Relaxed surfaces of EuNi2Sb2 (I4/mmm)

Miller indices refer to the conventional cell with roughly a = 4.4 Å, c = 10.7 Å. A slab's termination, or an adsorbate's site, needn't be the most stable one. Unless it was free, the lattice is the bulk crystal's, which may come from another functional.

A (001) slab (2 Eu, 4 Ni and 4 Sb atoms, net moment 0.2 μB), relaxed in RPBE with the first 6 atoms held:
10
Lattice="4.456 0 0 0 4.456 0 0 0 24.8562" pbc="T T F"
Eu 2.228 2.228 6.979
Sb 0 0 7.802
Ni 2.228 0 9.204
Ni 0 2.228 9.204
Sb 2.228 2.228 10.428
Eu 0 0 11.928
Sb 2.228 2.228 13.481
Ni 2.228 0 14.653
Ni 0 2.228 14.653
Sb 0 0 15.916

A (001) slab with H added as an adsorbate (4 Eu, 1 H, 8 Ni and 8 Sb atoms, net moment 0.1 μB), relaxed in RPBE with the first 12 atoms held:
21
Lattice="4.456 4.456 0 -4.456 4.456 0 0 0 24.8562" pbc="T T F"
Sb 0 0 6.481
Sb 0 4.456 6.481
Ni 0 2.228 7.746
Ni -2.228 4.456 7.746
Ni 2.228 4.456 7.746
Ni 0 6.684 7.746
Sb -2.228 2.228 8.927
Sb 2.228 2.228 8.927
Eu 0 0 10.428
Eu 0 4.456 10.428
Sb -2.228 2.228 11.928
Sb 2.228 2.228 11.928
Ni 0 6.687 13.083
Ni 0 2.23 13.195
Ni -2.229 4.456 13.175
Ni 2.229 4.456 13.175
Sb 0 4.57 14.507
Sb 0 8.802 14.509
Eu -1.984 2.23 15.578
Eu 1.984 2.23 15.578
H 0 2.231 16.866

A (001) slab with H added as an adsorbate (4 Eu, 1 H, 8 Ni and 8 Sb atoms, net moment 0.4 μB), relaxed in RPBE with the first 12 atoms held:
21
Lattice="4.456 4.456 0 -4.456 4.456 0 0 0 24.8562" pbc="T T F"
Eu -2.228 2.228 6.979
Eu 2.228 2.228 6.979
Sb 0 0 7.802
Sb 0 4.456 7.802
Ni 0 2.228 9.204
Ni -2.228 4.456 9.204
Ni 2.228 4.456 9.204
Ni 0 6.684 9.204
Sb -2.228 2.228 10.428
Sb 2.228 2.228 10.428
Eu 0 0 11.928
Eu 0 4.456 11.928
Sb -1.986 2.228 13.53
Sb -2.115 6.684 13.479
Ni -2.655 4.44 14.523
Ni 1.801 4.472 14.523
Ni 0.189 6.684 14.503
Ni 0.225 2.228 14.853
Sb 4.072 4.385 15.818
Sb -0.384 4.527 15.818
H -0.215 2.228 16.309

A (001) slab with H added as an adsorbate (4 Eu, 1 H, 8 Ni and 8 Sb atoms, net moment 0.4 μB), relaxed in RPBE with the first 12 atoms held:
21
Lattice="4.456 4.456 0 -4.456 4.456 0 0 0 24.8562" pbc="T T F"
Eu -2.228 2.228 6.979
Eu 2.228 2.228 6.979
Sb 0 0 7.802
Sb 0 4.456 7.802
Ni 0 2.228 9.204
Ni -2.228 4.456 9.204
Ni 2.228 4.456 9.204
Ni 0 6.684 9.204
Sb -2.228 2.228 10.428
Sb 2.228 2.228 10.428
Eu 0 0 11.928
Eu 0 4.456 11.928
Sb -2.277 2.277 13.495
Sb 2.109 2.347 13.514
Ni -1.967 4.557 14.557
Ni -0.101 6.423 14.557
Ni -0.054 1.814 14.728
Ni 2.642 4.51 14.728
H -1.199 1.199 15.729
Sb 0.244 4.212 15.758
Sb -4.006 4.006 15.983

A (001) slab (4 Eu, 8 Ni and 8 Sb atoms, net moment 0.4 μB), relaxed in RPBE with the first 12 atoms held:
20
Lattice="4.456 4.456 0 -4.456 4.456 0 0 0 24.8562" pbc="T T F"
Sb 0 0 6.481
Sb 0 4.456 6.481
Ni 0 2.228 7.746
Ni -2.228 4.456 7.746
Ni 2.228 4.456 7.746
Ni 0 6.684 7.746
Sb -2.228 2.228 8.927
Sb 2.228 2.228 8.927
Eu 0 0 10.428
Eu 0 4.456 10.428
Sb -2.228 2.228 11.928
Sb 2.228 2.228 11.928
Ni 0 2.23 13.178
Ni -2.228 4.456 13.173
Ni 2.228 4.456 13.173
Ni 0 6.687 13.174
Sb 0 0.004 14.566
Sb 0 4.457 14.565
Eu -2.23 2.23 15.394
Eu 2.23 2.23 15.394

A (001) slab (4 Eu, 8 Ni and 8 Sb atoms, net moment 0.4 μB), relaxed in RPBE with the first 12 atoms held:
20
Lattice="4.456 4.456 0 -4.456 4.456 0 0 0 24.8562" pbc="T T F"
Eu -2.228 2.228 6.979
Eu 2.228 2.228 6.979
Sb 0 0 7.802
Sb 0 4.456 7.802
Ni 0 2.228 9.204
Ni -2.228 4.456 9.204
Ni 2.228 4.456 9.204
Ni 0 6.684 9.204
Sb -2.228 2.228 10.428
Sb 2.228 2.228 10.428
Eu 0 0 11.928
Eu 0 4.456 11.928
Sb -2.313 2.313 13.527
Sb 2.142 2.314 13.51
Ni -0.083 1.928 14.614
Ni 2.528 4.539 14.614
Ni -1.947 4.552 14.618
Ni -0.096 6.403 14.618
Sb -4.188 4.188 15.841
Sb 0.265 4.191 15.812
